Relaxed structures from a DFT study of SiH4 adsorbed on bare monoclinic HfO2(001)

They can include metastable forms and reference structures, such as a clean host or a free molecule. Learned potentials proposed many of the starting structures, and made any amorphous part.

A slab (H4Hf32O64Si), relaxed in r2SCAN+rVV10 with the first 24 atoms held:
101
Lattice="10.179 0 0 0 10.3684 0 0 0 27" pbc="T T F"
O 4.043 3.686 5
O 9.132 3.686 5
O 4.043 8.87 5
O 9.132 8.87 5
O 1.29 1.035 5.263
O 6.38 1.035 5.263
O 1.29 6.219 5.263
O 6.38 6.219 5.263
Hf 2.806 4.949 5.895
Hf 7.896 4.949 5.895
Hf 2.806 10.133 5.895
Hf 7.896 10.133 5.895
Hf 0.106 2.399 6.099
Hf 5.196 2.399 6.099
Hf 0.106 7.583 6.099
Hf 5.196 7.583 6.099
O 1.55 3.67 6.667
O 6.64 3.67 6.667
O 1.55 8.854 6.667
O 6.64 8.854 6.667
O 3.633 1.3 6.998
O 8.723 1.3 6.998
O 3.633 6.484 6.998
O 8.723 6.484 6.998
O 3.932 3.969 7.567
O 9.018 3.965 7.582
O 3.928 9.145 7.587
O 9.011 9.159 7.603
O 0.871 1.593 7.992
O 5.968 1.588 7.972
O 0.873 6.778 7.997
O 5.967 6.779 7.987
Hf 2.485 2.794 8.455
Hf 7.563 2.799 8.462
Hf 2.466 7.996 8.469
Hf 7.553 7.995 8.477
Hf 4.762 0.223 8.814
Hf 9.827 0.245 8.831
Hf 4.738 5.417 8.813
Hf 9.841 5.404 8.823
O 1.216 4.135 9.305
O 6.321 4.172 9.284
O 6.317 9.331 9.319
O 1.216 9.357 9.298
O 3.207 1.289 9.701
O 8.274 1.295 9.709
O 3.174 6.485 9.728
O 8.279 6.487 9.742
O 3.613 3.846 10.121
O 8.699 3.846 10.164
O 3.564 9.015 10.187
O 8.67 9.02 10.221
O 5.603 1.026 10.609
O 0.471 1.031 10.699
O 0.431 6.155 10.684
O 5.531 6.2 10.662
Hf 2.064 4.915 11.095
Hf 7.152 4.96 11.073
Hf 2.038 10.108 11.091
Hf 7.156 10.156 11.128
Hf 4.426 2.428 11.426
Hf 9.463 2.464 11.511
Hf 4.264 7.53 11.493
Hf 9.391 7.536 11.491
O 5.981 3.606 11.935
O 0.763 8.771 11.937
O 5.75 8.92 11.99
O 0.867 3.632 12.067
O 2.897 1.251 12.284
O 8.038 1.257 12.319
O 2.755 6.384 12.356
O 7.779 6.502 12.376
O 3.302 3.844 12.713
O 8.271 3.995 12.796
O 3.087 9.072 12.876
O 8.152 9.124 12.908
O 5.292 1.586 13.264
O 5.072 6.772 13.326
O 0.012 6.699 13.374
O 0.149 1.69 13.456
Hf 1.958 2.509 13.684
Hf 1.489 8.015 13.848
Hf 6.533 8.065 13.8
Hf 4.145 0.136 13.932
Hf 6.742 2.942 13.907
Hf 9.02 0.295 14.022
Hf 3.785 5.389 14.064
Hf 8.656 5.623 14.083
O 5.358 4.214 14.61
O 0.31 9.374 14.671
O 5.487 9.362 14.812
O 2.859 1.224 14.906
O 7.734 1.446 14.926
O 2.075 4.136 14.991
O 2.636 6.815 14.963
O 7.598 6.908 15.016
H 8.009 4.114 15.176
H 0.009 5.509 15.676
Si 1.111 4.619 16.224
H 0.408 3.429 16.751
H 1.79 5.391 17.275
